Relaxed structures from a DFT study of these cases:
- tris(acetylacetonato)ruthenium adsorbed on amorphous Si3N4 with 4.3 NH2 and 4.3 NH per nm²
- the reaction N-H* + Ru(acac)3 → N-Ru(acac)2* + Hacac (Ru(acac)3 = tris(acetylacetonato)ruthenium) on amorphous Si3N4 with 4.3 NH2 and 4.3 NH per nm²

They can include metastable forms and reference structures, such as a clean host or a free molecule. Learned potentials proposed many of the starting structures, and made any amorphous part.

A slab (C15H77N92O6RuSi62, net moment 1 μB), relaxed in r2SCAN+rVV10 with the first 78 atoms held:
253
Lattice="14.8504 0 0 -0.2059 15.6823 0 0 0 32.5" pbc="T T F"
H 13.02 4.703 6
H 5.492 12.544 6
H 11.577 2.737 6.169
H 2.224 5.796 6.18
H 4.048 10.578 6.169
H 9.546 13.637 6.18
H 4.895 0.087 6.398
H 6.408 2.757 6.418
H 12.217 7.928 6.398
H 13.73 10.598 6.418
H 0.223 4.558 6.589
H 7.545 12.399 6.589
H 4.157 3.87 6.727
H 11.479 11.711 6.727
H 0.017 7.137 6.786
H 7.34 14.978 6.786
Si 12.192 3.86 6.898
Si 4.664 11.701 6.898
H 9.923 7.277 7.009
H 2.395 15.118 7.009
H 13.265 0.943 7.178
H 5.736 8.784 7.178
N 12.342 7.451 7.282
N 4.814 15.292 7.282
H 1.965 1.413 7.474
N 8.97 2.868 7.483
N 0.587 4.529 7.536
Si 2.178 5.07 7.478
H 9.287 9.254 7.474
N 1.441 10.709 7.483
N 7.909 12.37 7.536
Si 9.501 12.911 7.478
N 3.631 4.099 7.553
H 8.647 6.42 7.608
H 5.314 6.986 7.606
N 10.953 11.94 7.553
H 1.118 14.262 7.608
H 12.636 14.827 7.606
Si 7.124 2.7 7.714
N 10.98 4.927 7.706
Si 14.446 10.541 7.714
N 3.452 12.768 7.706
N 5.484 6.014 7.828
N 12.807 13.855 7.828
Si 10.975 6.671 7.867
Si 13.918 7.426 7.882
Si 3.447 14.512 7.867
Si 6.389 15.267 7.882
N 8.33 5.551 8.019
N 0.802 13.392 8.019
N 13.073 3.293 8.276
N 5.545 11.134 8.276
N 2.119 1.667 8.433
Si 9.514 4.366 8.401
N 9.441 9.508 8.433
Si 1.986 12.207 8.401
N 6.909 1.189 8.522
Si 13.011 1.568 8.501
N 14.232 9.03 8.522
Si 5.483 9.41 8.501
Si 4.238 5.205 8.708
Si 11.56 13.046 8.708
Si 14.318 4.451 8.774
Si 6.811 5.541 8.783
N 2.79 6.118 8.84
Si 6.79 12.292 8.774
Si 14.133 13.382 8.783
N 10.112 13.959 8.84
Si 9.845 1.893 8.914
N 6.641 3.792 8.904
Si 2.317 9.734 8.914
N 13.964 11.633 8.904
N 11.346 1.037 8.985
N 3.818 8.878 8.985
N 14.023 6.166 9.137
N 6.495 14.007 9.137
N 10.729 7.092 9.543
N 3.201 14.934 9.543
Si 3.131 1.019 9.636
N 14.384 1.169 9.558
Si 0.959 2.191 9.611
Si 10.461 8.868 9.633
N 6.857 9.012 9.566
Si 8.284 10.033 9.619
N 9.844 3.39 9.786
Si 2.905 7.547 9.846
N 2.316 11.236 9.785
Si 10.219 15.385 9.837
N 9.023 0.718 9.901
N 1.501 8.552 9.893
N 4.611 1.689 9.99
Si 5.524 3.093 10.008
N 0.444 3.787 9.994
N 11.944 9.53 10.009
Si 12.867 10.94 10.044
N 7.77 11.633 9.998
Si 7.367 1.073 10.218
Si 14.706 8.932 10.22
N 4.679 4.535 10.339
N 6.428 6.391 10.303
N 12 12.379 10.342
N 13.737 14.237 10.308
N 2.129 1.85 10.81
Si 13.819 6.342 10.828
N 9.469 9.705 10.813
Si 6.275 14.173 10.821
Si 14.517 0.035 10.893
Si 6.98 7.876 10.906
N 6.688 2.447 11.144
Si 11.043 6.262 11.104
N 14.103 10.324 11.112
Si 3.509 14.127 11.114
N 6.353 0.093 11.233
N 13.685 7.951 11.247
N 12.53 5.326 11.291
N 4.986 13.168 11.285
Si 10.181 3.415 11.444
Si 2.646 11.266 11.44
Si 5.766 5.342 11.483
N 3.518 7.372 11.468
Si 13.042 13.22 11.502
N 10.833 15.2 11.453
Si 4.981 1.076 11.631
Si 0.709 4.335 11.615
N 0.416 5.974 11.591
N 8.423 7.309 11.627
Si 12.262 8.861 11.623
Si 8.023 12.167 11.628
N 7.718 13.805 11.601
N 0.902 15.153 11.612
N 11.707 2.639 11.781
N 9.982 5.092 11.753
N 4.172 10.502 11.782
N 2.441 12.947 11.768
N 11.085 7.674 12.143
N 3.561 15.561 12.142
N 2.318 4.308 12.216
N 9.627 12.158 12.247
N 13.685 0.742 12.263
Si 11.934 0.935 12.256
Si 2.666 2.636 12.271
N 7.211 4.731 12.311
N 6.144 8.578 12.275
Si 4.399 8.802 12.285
Si 10.014 10.492 12.274
Si 12.728 3.948 12.377
Si 8.544 5.774 12.415
Si 5.203 11.784 12.372
N 14.488 12.612 12.351
Si 0.996 13.631 12.418
N 9.091 2.677 12.537
Si 3.129 5.895 12.515
H 0.579 6.442 12.479
N 1.551 10.499 12.512
Si 10.422 13.752 12.541
H 7.841 14.31 12.47
Si 7.443 3.043 12.565
N 14.396 3.463 12.581
N 11.668 10.178 12.6
Si -0.083 10.933 12.557
N 6.863 11.284 12.582
N 4.31 2.316 12.691
Si 2.147 0.119 12.838
H 4.755 3.219 12.837
N 4.762 5.472 12.852
Si 9.473 7.945 12.851
N 12.076 13.506 12.892
H 9.463 1.927 13.111
Si 14.684 1.876 13.225
H 1.961 9.886 13.21
N 1.599 1.692 13.322
N 8.95 9.53 13.332
Si 7.173 9.695 13.268
H 12.101 10.377 13.495
H 5.197 5.685 13.737
H 12.405 13.024 13.716
N 2.2 6.465 13.816
N 11.304 0.925 13.877
N 9.025 6.611 13.876
H 14.263 7.682 13.852
N 3.782 8.903 13.895
N 9.491 14.283 13.873
N 1.478 14.484 13.876
N 6.869 2.322 14.005
N 12.23 4.404 13.973
N 4.684 12.155 13.989
H 11.245 4.598 14.096
N 14.114 10.478 14.098
H 3.856 12.734 14.05
H 5.894 2.227 14.243
H 2.27 7.407 14.166
H 9.417 15.244 14.165
H 3.876 9.832 14.296
H 11.522 0.087 14.405
H 11.672 1.714 14.398
H 13.265 6.33 14.444
H 8.883 13.642 14.354
H 1.876 5.813 14.514
H 9.621 6.227 14.595
H 3.929 8.205 14.614
H 14.533 9.693 14.585
H 5.405 12.543 14.583
H 2.067 14.104 14.6
H 12.559 3.767 14.69
C 13.782 7.246 14.729
H 14.087 11.256 14.745
N 14.046 1.813 14.84
H 7.456 2.384 14.822
N 6.719 9.488 14.902
H 13.037 7.972 15.075
H 1.903 11.819 15.141
H 13.859 0.868 15.153
H 5.776 9.658 15.214
H 5.948 7.02 15.435
H 14.691 2.23 15.502
H 7.397 9.786 15.586
H 5.135 5.465 15.752
C -0.062 7.023 15.809
O 0.77 7.985 15.992
H 14.047 5.089 16.19
C 5.631 6.321 16.217
C 1.872 12.08 16.204
H 1.166 12.896 16.348
C -0.078 5.819 16.523
H 2.878 12.396 16.485
O 3.584 7.414 16.577
H 6.521 5.973 16.738
O 2.375 9.938 16.991
C 1.493 10.852 16.972
C 4.66 6.988 17.143
H 14.466 11.673 17.529
C 0.744 5.449 17.596
Ru 1.968 8.067 17.593
C 0.236 10.79 17.6
H 14.604 3.54 17.796
H 1.526 3.487 17.862
C 0.641 4.059 18.154
O 1.616 6.186 18.171
C 14.605 9.747 18.39
C 4.972 7.113 18.493
O 0.348 8.63 18.598
H 5.927 6.719 18.81
H 12.633 9.074 18.806
H 12.815 10.843 18.901
C 13.295 9.889 19.105
H 0.629 4.1 19.244
O 3.062 8.293 19.272
C 4.201 7.774 19.465
H 13.459 9.789 20.18
H 5.786 7.653 20.931
C 4.732 7.91 20.863
H 4.573 8.929 21.215
H 4.164 7.249 21.522

A slab (C15H77N92O6RuSi62, net moment 1 μB), relaxed in r2SCAN+rVV10 with the first 78 atoms held:
253
Lattice="14.8504 0 0 -0.2059 15.6823 0 0 0 32.5" pbc="T T F"
H 13.02 4.703 6
H 5.492 12.544 6
H 11.577 2.737 6.169
H 2.224 5.796 6.18
H 4.048 10.578 6.169
H 9.546 13.637 6.18
H 4.895 0.087 6.398
H 6.408 2.757 6.418
H 12.217 7.928 6.398
H 13.73 10.598 6.418
H 0.223 4.558 6.589
H 7.545 12.399 6.589
H 4.157 3.87 6.727
H 11.479 11.711 6.727
H 0.017 7.137 6.786
H 7.34 14.978 6.786
Si 12.192 3.86 6.898
Si 4.664 11.701 6.898
H 9.923 7.277 7.009
H 2.395 15.118 7.009
H 13.265 0.943 7.178
H 5.736 8.784 7.178
N 12.342 7.451 7.282
N 4.814 15.292 7.282
H 1.965 1.413 7.474
N 8.97 2.868 7.483
N 0.587 4.529 7.536
Si 2.178 5.07 7.478
H 9.287 9.254 7.474
N 1.441 10.709 7.483
N 7.909 12.37 7.536
Si 9.501 12.911 7.478
N 3.631 4.099 7.553
H 8.647 6.42 7.608
H 5.314 6.986 7.606
N 10.953 11.94 7.553
H 1.118 14.262 7.608
H 12.636 14.827 7.606
Si 7.124 2.7 7.714
N 10.98 4.927 7.706
Si 14.446 10.541 7.714
N 3.452 12.768 7.706
N 5.484 6.014 7.828
N 12.807 13.855 7.828
Si 10.975 6.671 7.867
Si 13.918 7.426 7.882
Si 3.447 14.512 7.867
Si 6.389 15.267 7.882
N 8.33 5.551 8.019
N 0.802 13.392 8.019
N 13.073 3.293 8.276
N 5.545 11.134 8.276
N 2.119 1.667 8.433
Si 9.514 4.366 8.401
N 9.441 9.508 8.433
Si 1.986 12.207 8.401
N 6.909 1.189 8.522
Si 13.011 1.568 8.501
N 14.232 9.03 8.522
Si 5.483 9.41 8.501
Si 4.238 5.205 8.708
Si 11.56 13.046 8.708
Si 14.318 4.451 8.774
Si 6.811 5.541 8.783
N 2.79 6.118 8.84
Si 6.79 12.292 8.774
Si 14.133 13.382 8.783
N 10.112 13.959 8.84
Si 9.845 1.893 8.914
N 6.641 3.792 8.904
Si 2.317 9.734 8.914
N 13.964 11.633 8.904
N 11.346 1.037 8.985
N 3.818 8.878 8.985
N 14.023 6.166 9.137
N 6.495 14.007 9.137
N 10.729 7.092 9.543
N 3.201 14.934 9.543
Si 3.139 1.026 9.627
N 14.387 1.175 9.563
Si 0.964 2.196 9.615
Si 10.458 8.868 9.638
N 6.859 9.004 9.555
Si 8.28 10.032 9.614
N 9.86 3.391 9.787
Si 2.899 7.545 9.836
N 2.329 11.231 9.786
Si 10.226 15.387 9.837
N 9.029 0.708 9.891
N 1.498 8.55 9.89
N 4.624 1.684 9.997
Si 5.543 3.095 10.038
N 0.451 3.794 9.995
N 11.93 9.545 10.043
Si 12.874 10.94 10.042
N 7.763 11.627 9.998
Si 7.383 1.082 10.215
Si 14.702 8.93 10.222
N 4.677 4.532 10.344
N 6.421 6.381 10.316
N 12.001 12.374 10.34
N 13.728 14.238 10.311
N 2.15 1.867 10.807
Si 13.797 6.345 10.821
N 9.458 9.701 10.81
Si 6.274 14.182 10.827
Si 14.512 0.035 10.894
Si 6.984 7.87 10.894
N 6.791 2.481 11.093
Si 11.024 6.263 11.106
N 14.11 10.326 11.101
Si 3.497 14.096 11.097
N 13.675 7.952 11.25
N 6.359 0.11 11.251
N 12.51 5.325 11.276
N 4.981 13.162 11.269
Si 10.185 3.416 11.448
Si 2.644 11.25 11.448
Si 5.722 5.365 11.511
N 3.512 7.364 11.456
Si 13.037 13.214 11.505
N 10.842 15.213 11.458
Si 4.929 1.012 11.611
Si 0.707 4.343 11.617
N 0.395 5.979 11.592
N 8.424 7.304 11.617
Si 12.26 8.865 11.645
Si 8.022 12.175 11.622
N 7.711 13.81 11.606
N 0.898 15.151 11.605
N 11.711 2.656 11.822
N 9.956 5.093 11.763
N 4.175 10.495 11.819
N 2.425 12.931 11.752
N 11.074 7.675 12.148
N 3.55 15.511 12.134
N 2.309 4.329 12.238
N 9.633 12.164 12.222
N 13.693 0.745 12.272
Si 11.941 0.946 12.274
Si 2.694 2.663 12.26
N 6.154 8.584 12.255
Si 4.404 8.783 12.265
Si 10.01 10.501 12.26
N 14.482 12.597 12.347
Si 12.738 3.974 12.392
N 7.163 4.747 12.379
Si 8.517 5.779 12.428
Si 5.201 11.812 12.388
Si 0.988 13.622 12.409
N 9.087 2.654 12.518
Si 7.447 3.063 12.54
Si 3.104 5.92 12.541
H 0.517 6.474 12.467
N 1.549 10.481 12.514
Si 10.422 13.762 12.528
H 7.85 14.268 12.505
N 4.342 2.335 12.582
N 14.403 3.466 12.576
Si -0.09 10.909 12.563
N 6.865 11.298 12.589
N 11.67 10.179 12.654
Si 2.147 0.116 12.826
Si 9.458 7.958 12.842
N 4.755 5.661 12.897
N 12.068 13.492 12.899
Si 14.699 1.885 13.224
H 9.493 2.05 13.224
Si 7.164 9.709 13.226
H 1.986 9.902 13.225
N 1.623 1.7 13.314
N 8.939 9.543 13.315
H 4.797 2.587 13.452
H 5.085 5.183 13.723
H 11.796 10.059 13.656
H 12.324 12.875 13.662
N 9.438 14.327 13.816
N 11.353 0.929 13.916
N 2.166 6.451 13.871
N 8.989 6.639 13.881
N 3.785 8.766 13.894
N 4.743 12.386 13.95
N 1.485 14.478 13.861
N 6.751 2.483 14.027
N 12.302 4.527 13.965
H 3.804 12.748 14.036
H 11.359 4.87 14.091
N 14.185 10.304 14.067
H 6.854 1.492 14.213
H 2.099 7.414 14.158
H 9.595 15.262 14.163
H 1.539 5.818 14.337
H 11.631 0.104 14.437
H 11.734 1.729 14.413
H 3.986 7.912 14.404
H 4.208 9.525 14.419
H 13.401 7.746 14.512
H 9.533 6.27 14.646
H 13.535 10.852 14.616
H 9.29 13.655 14.556
H 2.067 14.098 14.593
H 12.581 3.928 14.731
H 11.692 7.42 14.739
H 0.036 9.925 14.688
H 4.968 11.774 14.723
N 14.061 1.845 14.837
H 7.06 2.993 14.844
N 6.518 9.575 14.828
H 13.539 14.328 14.766
H 7.401 12.435 14.921
H 6.288 8.615 15.058
H 13.88 0.91 15.18
C 12.63 7.562 15.267
H 14.615 13.145 15.447
H 14.685 2.296 15.496
H 7.151 9.909 15.546
C 13.911 13.931 15.717
H 12.9 6.644 15.789
C 7.438 12.639 15.995
O 11.549 9.496 16.074
H 7.757 13.678 16.116
C 12.551 8.724 16.204
O 9.611 11.76 16.204
O 12.419 12.181 16.163
H 14.443 14.722 16.243
H 6.436 12.537 16.403
C 12.8 13.352 16.531
C 8.418 11.741 16.682
H 14.38 8.146 17.114
C 13.579 8.872 17.158
Ru 11.169 11.086 17.279
C 12.271 14.091 17.594
C 7.978 10.95 17.745
H 12.689 15.079 17.736
H 6.925 11.005 17.983
C 13.617 9.791 18.198
O 10.001 9.886 18.383
C 8.747 10.038 18.487
O 12.716 10.666 18.459
C 11.29 13.696 18.512
O 10.733 12.551 18.566
H 0.673 9.056 18.903
H 8.237 8.093 19.172
C -0.088 9.787 19.168
H 0.357 10.783 19.202
C 8.077 9.129 19.476
H 9.751 14.791 19.494
H 11.319 15.628 19.487
H 7.01 9.319 19.553
C 10.831 14.659 19.57
H 14.386 9.571 20.17
H 8.544 9.252 20.455
H 11.033 14.234 20.555

A slab (C15H77N92O6RuSi62, net moment 1 μB), relaxed in r2SCAN+rVV10 with the first 78 atoms held:
253
Lattice="14.8504 0 0 -0.2059 15.6823 0 0 0 32.5" pbc="T T F"
H 13.02 4.703 6
H 5.492 12.544 6
H 11.577 2.737 6.169
H 2.224 5.796 6.18
H 4.048 10.578 6.169
H 9.546 13.637 6.18
H 4.895 0.087 6.398
H 6.408 2.757 6.418
H 12.217 7.928 6.398
H 13.73 10.598 6.418
H 0.223 4.558 6.589
H 7.545 12.399 6.589
H 4.157 3.87 6.727
H 11.479 11.711 6.727
H 0.017 7.137 6.786
H 7.34 14.978 6.786
Si 12.192 3.86 6.898
Si 4.664 11.701 6.898
H 9.923 7.277 7.009
H 2.395 15.118 7.009
H 13.265 0.943 7.178
H 5.736 8.784 7.178
N 12.342 7.451 7.282
N 4.814 15.292 7.282
H 1.965 1.413 7.474
N 8.97 2.868 7.483
N 0.587 4.529 7.536
Si 2.178 5.07 7.478
H 9.287 9.254 7.474
N 1.441 10.709 7.483
N 7.909 12.37 7.536
Si 9.501 12.911 7.478
N 3.631 4.099 7.553
H 8.647 6.42 7.608
H 5.314 6.986 7.606
N 10.953 11.94 7.553
H 1.118 14.262 7.608
H 12.636 14.827 7.606
Si 7.124 2.7 7.714
N 10.98 4.927 7.706
Si 14.446 10.541 7.714
N 3.452 12.768 7.706
N 5.484 6.014 7.828
N 12.807 13.855 7.828
Si 10.975 6.671 7.867
Si 13.918 7.426 7.882
Si 3.447 14.512 7.867
Si 6.389 15.267 7.882
N 8.33 5.551 8.019
N 0.802 13.392 8.019
N 13.073 3.293 8.276
N 5.545 11.134 8.276
N 2.119 1.667 8.433
Si 9.514 4.366 8.401
N 9.441 9.508 8.433
Si 1.986 12.207 8.401
N 6.909 1.189 8.522
Si 13.011 1.568 8.501
N 14.232 9.03 8.522
Si 5.483 9.41 8.501
Si 4.238 5.205 8.708
Si 11.56 13.046 8.708
Si 14.318 4.451 8.774
Si 6.811 5.541 8.783
N 2.79 6.118 8.84
Si 6.79 12.292 8.774
Si 14.133 13.382 8.783
N 10.112 13.959 8.84
Si 9.845 1.893 8.914
N 6.641 3.792 8.904
Si 2.317 9.734 8.914
N 13.964 11.633 8.904
N 11.346 1.037 8.985
N 3.818 8.878 8.985
N 14.023 6.166 9.137
N 6.495 14.007 9.137
N 10.729 7.092 9.543
N 3.201 14.934 9.543
Si 3.139 1.025 9.627
N 14.386 1.173 9.563
Si 0.963 2.195 9.616
Si 10.458 8.868 9.637
N 6.859 9.004 9.555
Si 8.281 10.032 9.614
N 9.861 3.392 9.788
Si 2.899 7.545 9.836
N 2.329 11.231 9.786
Si 10.226 15.387 9.837
N 9.029 0.709 9.891
N 1.498 8.55 9.889
N 4.623 1.684 9.997
Si 5.543 3.095 10.039
N 0.451 3.793 9.995
N 11.932 9.544 10.037
Si 12.873 10.94 10.041
N 7.763 11.627 9.999
Si 7.382 1.082 10.215
Si 14.703 8.93 10.221
N 4.678 4.533 10.344
N 6.422 6.381 10.316
N 12 12.374 10.339
N 13.729 14.235 10.314
N 2.149 1.865 10.808
Si 13.798 6.346 10.821
N 9.46 9.701 10.809
Si 6.272 14.182 10.826
Si 14.511 0.033 10.896
Si 6.985 7.87 10.894
N 6.791 2.482 11.093
Si 11.025 6.264 11.106
N 14.109 10.326 11.099
Si 3.494 14.094 11.098
N 13.676 7.952 11.248
N 6.357 0.11 11.251
N 12.511 5.326 11.275
N 4.979 13.162 11.268
Si 10.186 3.417 11.449
Si 2.642 11.247 11.448
Si 5.724 5.366 11.511
N 3.512 7.364 11.456
Si 13.036 13.211 11.507
N 10.841 15.215 11.459
Si 4.928 1.011 11.611
Si 0.707 4.343 11.617
N 0.396 5.979 11.591
N 8.425 7.305 11.618
Si 12.263 8.87 11.641
Si 8.02 12.176 11.623
N 7.709 13.81 11.607
N 0.896 15.149 11.609
N 11.712 2.658 11.825
N 9.958 5.095 11.763
N 4.173 10.494 11.82
N 2.423 12.929 11.754
N 11.077 7.678 12.148
N 3.549 15.51 12.135
N 2.309 4.328 12.238
N 9.63 12.166 12.222
N 13.692 0.745 12.273
Si 11.94 0.947 12.275
Si 2.693 2.662 12.26
N 6.154 8.584 12.255
Si 4.404 8.782 12.266
Si 10.009 10.503 12.259
Si 12.739 3.977 12.392
N 7.166 4.749 12.379
Si 8.52 5.781 12.43
Si 5.198 11.812 12.388
N 14.479 12.593 12.357
Si 0.987 13.619 12.413
N 9.088 2.655 12.519
Si 7.448 3.065 12.54
Si 3.105 5.919 12.54
H 0.518 6.474 12.467
N 1.547 10.473 12.512
Si 10.42 13.763 12.529
H 7.846 14.269 12.506
N 4.341 2.333 12.583
N 14.403 3.467 12.577
N 11.669 10.186 12.642
Si -0.092 10.904 12.566
N 6.862 11.299 12.589
Si 2.146 0.114 12.828
Si 9.459 7.96 12.842
N 4.756 5.661 12.897
N 12.066 13.492 12.899
Si 14.699 1.885 13.224
H 9.494 2.05 13.223
Si 7.164 9.71 13.227
H 1.986 9.912 13.234
N 1.622 1.699 13.315
N 8.939 9.545 13.314
H 4.798 2.589 13.451
H 11.826 10.1 13.642
H 5.087 5.182 13.723
H 12.321 12.88 13.666
N 9.437 14.327 13.817
N 11.352 0.931 13.917
N 2.164 6.451 13.867
N 8.996 6.641 13.881
N 3.789 8.763 13.897
N 4.738 12.385 13.949
N 1.487 14.476 13.863
N 6.75 2.485 14.026
N 12.303 4.538 13.963
H 3.798 12.746 14.033
H 11.36 4.88 14.086
N 14.17 10.295 14.063
H 6.849 1.493 14.21
H 2.113 7.411 14.167
H 9.594 15.263 14.165
H 1.554 5.813 14.349
H 11.629 0.106 14.44
H 11.732 1.731 14.413
H 12.028 7.695 14.44
H 4 7.91 14.405
H 4.214 9.523 14.42
H 9.557 6.275 14.637
H 13.571 10.868 14.645
H 9.293 13.655 14.558
H 2.068 14.097 14.596
H 12.583 3.945 14.734
H -0.016 9.816 14.654
H 4.962 11.773 14.723
N 14.06 1.848 14.838
H 7.064 2.991 14.845
N 6.519 9.578 14.829
H 13.54 14.352 14.754
H 7.383 12.445 14.912
H 13.607 7.259 15.115
H 6.296 8.618 15.063
H 13.877 0.914 15.182
C 12.588 7.555 15.362
H 14.596 13.144 15.423
H 14.684 2.3 15.496
H 7.152 9.918 15.545
C 13.907 13.941 15.7
H 12.135 6.718 15.904
C 7.415 12.659 15.983
O 11.527 9.519 16.111
H 7.731 13.7 16.095
C 12.548 8.77 16.233
O 9.588 11.783 16.204
O 12.399 12.206 16.155
H 14.455 14.718 16.231
H 6.412 12.559 16.389
C 12.788 13.377 16.514
C 8.395 11.771 16.683
H 14.413 8.254 17.108
C 13.594 8.958 17.16
Ru 11.147 11.128 17.288
C 12.259 14.131 17.566
H 12.682 15.118 17.698
C 7.955 10.997 17.758
H 6.902 11.055 17.995
C 13.622 9.881 18.196
O 9.979 9.945 18.413
C 8.725 10.1 18.517
O 12.702 10.734 18.465
C 11.271 13.754 18.485
O 10.71 12.612 18.553
H 0.686 9.17 18.903
C -0.07 9.913 19.149
H 0.381 10.908 19.132
H 8.266 8.174 19.289
H 11.51 0.016 19.432
H 9.732 14.868 19.445
C 8.058 9.217 19.531
C 10.813 14.733 19.527
H 6.982 9.372 19.568
H 14.419 9.744 20.164
H 8.488 9.41 20.515
H 11.008 14.322 20.519
